Relaxed structures from a DFT study of the gas-phase protolysis Rh(CH2CHCH2)3 + H2O2 → Rh(CH2CHCH2)2(OOH) + CH3CHCH2

They can include metastable forms and fragments. Learned potentials proposed many of the starting structures.

A free molecule (6 C, 11 H, 2 O and 1 Rh atoms, singlet), relaxed in ωB97X-D3(BJ):
20
pbc="F F F"
Rh -0.259 -0.252 0.041
C 1.776 -0.554 0.204
H 2.443 -0.188 -0.582
H 1.894 -1.616 0.448
C 1.379 0.361 1.238
H 1.642 1.42 1.153
C 0.395 -0.044 2.147
H -0.056 0.703 2.808
H 0.326 -1.091 2.458
C -0.766 -0.351 -2.049
H -1.86 -0.386 -2.009
H -0.291 -1.1 -2.688
C -0.084 0.854 -1.767
H 0.942 0.987 -2.125
C -0.578 1.706 -0.743
H 0.025 2.565 -0.434
H -1.661 1.84 -0.633
O -0.865 -2.137 0.522
O -2.107 -1.401 0.533
H -2.295 -1.315 1.48

The products' complex (9 C, 17 H, 2 O and 1 Rh atoms, singlet), relaxed in ωB97X-D3(BJ):
29
pbc="F F F"
Rh 0.091 0.002 -0.454
C 0.223 1.445 1.508
H 1.267 1.397 1.83
H -0.107 2.38 1.054
C -0.679 0.507 1.897
H -1.736 0.651 1.649
C -0.381 -0.655 2.793
H -0.951 -0.54 3.73
H 0.69 -0.715 3.041
C 0.784 -1.312 -1.93
H 0.159 -2.197 -1.775
H 0.891 -0.976 -2.967
C 1.87 -1.056 -1.034
H 2.704 -0.424 -1.356
C 1.682 -1.31 0.327
H 2.41 -0.92 1.044
H 1.049 -2.138 0.659
C 0.855 1.78 -1.424
H 1.75 1.701 -2.05
H 0.881 2.619 -0.725
C -0.383 1.38 -2.013
H -0.382 0.916 -3.003
C -1.529 1.242 -1.211
H -1.729 1.942 -0.394
H -2.405 0.73 -1.613
O -2.416 -1.338 0.354
H -2.864 -1.858 -0.326
O -1.038 -1.663 0.084
H -0.705 -1.587 2.306
